Relaxed structures: P21/m V2O5(001) on Fm-3m PbF2(111)

2 cells of V2O5(001) on 3 of PbF2(111), with [1-10] along [1-21]; the film is strained by +1.7% and +0.1% in the plane and +0.0% along its normal. The learned potential PET-MAD placed the film on the substrate, for up to three pairs of terminations. DFT then relaxed up to 6 Å on each side of the interface, with the rest of the substrate held and the rest of the film rigid, and the same atoms of each slab alone.

The interface (36 F, 60 O, 18 Pb and 24 V atoms), relaxed in r2SCAN+rVV10:
138
Lattice="0 7.2183 0 -6.2512 -3.6092 0 0 0 56" pbc="T T F"
F -4.169 0.006 7.587
F -0.001 0.006 7.587
F -2.085 3.616 7.587
Pb -4.174 -2.401 8.25
Pb -2.09 1.208 8.25
Pb -0.007 4.817 8.25
F -2.085 -1.197 9.176
F -4.168 2.412 9.176
F -0.001 2.412 9.176
F -4.166 -2.403 10.711
F -6.25 1.206 10.711
F -2.082 1.206 10.711
Pb -2.087 -1.2 11.637
Pb -4.171 2.409 11.637
Pb -0.003 2.409 11.637
F -4.168 0 12.507
F 0 0 12.507
F -2.084 3.609 12.507
F -2.084 -1.203 14.208
F -4.168 2.406 14.208
F 0 2.406 14.208
Pb -4.168 0 15.059
Pb 0 0 15.059
Pb -2.084 3.609 15.059
F -4.168 -2.406 15.909
F -2.084 1.203 15.909
F 0 4.812 15.909
F -4.168 0 17.611
F 0 0 17.611
F -2.084 3.609 17.611
Pb -4.168 -2.406 18.462
Pb -2.084 1.203 18.462
Pb 0 4.812 18.462
F -2.084 -1.203 19.312
F -4.168 2.406 19.312
F 0 2.406 19.312
F -4.168 -2.406 21.014
F -2.084 1.203 21.014
F 0 4.812 21.014
Pb -2.08 -1.197 21.899
Pb -4.156 2.408 21.89
Pb -0.007 2.4 21.885
F -6.231 -3.5 22.812
F -4.093 -0.065 22.782
F -2.19 3.572 22.844
F -6.231 -0.717 24.284
F -4.577 2.203 24.281
F -1.648 5.738 24.303
F -2.071 1.208 24.611
F -4.14 4.817 24.919
Pb -4.214 0.056 25.184
Pb -2.008 3.613 25.215
Pb -0.011 7.165 25.205
F -6.172 1.227 26.204
O -5.524 -1.482 27.475
O -2.305 0.367 27.482
O -4.345 3.811 28.833
O -1.232 5.614 28.848
V -5.275 -1.815 28.991
V -2.138 -0.016 29
O -3.72 -0.893 29.55
O -0.586 0.902 29.574
O -6.222 -0.172 29.721
O -3.089 1.64 29.722
V -3.858 2.967 30.271
V -0.729 4.767 30.277
O -5.57 2.321 30.697
O -2.448 4.129 30.702
O -4.936 -2.393 31.162
O -1.817 -0.582 31.167
V -3.529 -1.229 31.611
V -0.402 0.579 31.614
O -4.298 0.1 32.156
O -1.167 1.909 32.161
O -3.664 2.633 32.32
O -0.54 4.441 32.319
V -5.215 1.745 32.9
V -2.092 3.551 32.901
O -6.159 3.331 33.023
O -3.038 5.137 33.024
O -5.461 -1.574 34.403
O -2.336 0.231 34.403
O -5.022 1.444 34.419
O -1.897 3.248 34.419
O -4.348 3.81 35.831
O -1.222 5.615 35.831
V -5.275 -1.848 35.943
V -2.149 -0.043 35.943
O -3.719 -0.89 36.541
O -0.593 0.915 36.541
O -6.194 -0.138 36.622
O -3.069 1.666 36.622
V -3.857 2.922 37.258
V -0.731 4.726 37.258
O -5.55 2.267 37.679
O -2.424 4.072 37.679
O -4.949 -2.374 38.136
O -1.824 -0.569 38.136
V -3.515 -1.219 38.561
V -0.389 0.586 38.561
O -4.306 0.032 39.201
O -1.18 1.836 39.201
O -3.656 2.59 39.277
O -0.53 4.395 39.277
V -5.226 1.746 39.876
V -2.101 3.55 39.876
O -6.154 3.307 39.988
O -3.029 5.112 39.988
O -5.48 -1.542 41.401
O -2.354 0.263 41.401
O -5.041 1.476 41.417
O -1.915 3.28 41.417
O -4.366 3.842 42.83
O -1.241 5.647 42.83
V -5.307 -1.817 42.932
V -2.182 -0.013 42.932
O -3.741 -0.873 43.516
O -0.616 0.932 43.516
O -6.228 -0.152 43.682
O -3.103 1.652 43.682
V -3.864 2.971 44.242
V -0.738 4.776 44.242
O -5.581 2.333 44.651
O -2.455 4.138 44.651
O -4.97 -2.349 45.152
O -1.845 -0.545 45.152
V -3.56 -1.196 45.572
V -0.435 0.609 45.572
O -4.316 0.127 46.133
O -1.19 1.932 46.133
O -3.682 2.658 46.277
O -0.556 4.463 46.277
V -5.243 1.79 46.868
V -2.118 3.595 46.868
O -6.185 3.369 46.996
O -3.059 5.174 46.996
O -5.039 1.456 48.374
O -1.913 3.261 48.374

The strained slab of P21/m V2O5(001) alone (60 O and 24 V atoms), relaxed in r2SCAN+rVV10:
84
Lattice="0 7.2183 0 -6.2512 -3.6092 0 0 0 34.56" pbc="T T F"
O -5.488 -1.44 6.834
O -2.362 0.365 6.834
O -4.35 3.826 8.2
O -1.224 5.631 8.2
V -5.282 -1.793 8.336
V -2.156 0.011 8.336
O -3.723 -0.877 8.915
O -0.597 0.928 8.915
O -6.224 -0.148 9.082
O -3.098 1.656 9.081
V -3.865 2.986 9.627
V -0.739 4.79 9.627
O -5.575 2.343 10.063
O -2.45 4.148 10.063
O -4.945 -2.369 10.527
O -1.819 -0.565 10.527
V -3.537 -1.2 10.964
V -0.411 0.605 10.964
O -4.304 0.128 11.512
O -1.178 1.933 11.512
O -3.669 2.661 11.681
O -0.543 4.465 11.681
V -5.221 1.784 12.258
V -2.095 3.588 12.258
O -6.171 3.362 12.383
O -3.045 5.167 12.382
O -5.461 -1.53 13.762
O -2.335 0.275 13.762
O -5.022 1.488 13.778
O -1.896 3.293 13.778
O -4.347 3.855 15.191
O -1.221 5.659 15.191
V -5.274 -1.803 15.303
V -2.148 0.001 15.303
O -3.718 -0.846 15.901
O -0.592 0.959 15.901
O -6.194 -0.094 15.981
O -3.068 1.711 15.981
V -3.856 2.966 16.617
V -0.731 4.771 16.617
O -5.549 2.312 17.039
O -2.423 4.116 17.039
O -4.948 -2.329 17.496
O -1.823 -0.525 17.496
V -3.514 -1.174 17.921
V -0.388 0.63 17.921
O -4.305 0.076 18.561
O -1.179 1.881 18.561
O -3.655 2.635 18.637
O -0.529 4.439 18.637
V -5.225 1.79 19.235
V -2.1 3.595 19.235
O -6.154 3.351 19.347
O -3.028 5.156 19.347
O -5.479 -1.497 20.761
O -2.354 0.307 20.761
O -5.04 1.52 20.777
O -1.915 3.325 20.777
O -4.365 3.887 22.189
O -1.24 5.691 22.189
V -5.307 -1.773 22.292
V -2.181 0.032 22.292
O -3.741 -0.828 22.875
O -0.615 0.976 22.875
O -6.228 -0.108 23.042
O -3.102 1.697 23.042
V -3.863 3.015 23.602
V -0.737 4.82 23.602
O -5.58 2.378 24.011
O -2.454 4.182 24.011
O -4.969 -2.305 24.512
O -1.844 -0.501 24.512
V -3.56 -1.152 24.932
V -0.434 0.653 24.932
O -4.315 0.172 25.492
O -1.19 1.976 25.492
O -3.681 2.702 25.636
O -0.555 4.507 25.636
V -5.242 1.835 26.228
V -2.117 3.639 26.228
O -6.184 3.414 26.356
O -3.058 5.218 26.356
O -5.038 1.501 27.734
O -1.913 3.305 27.734
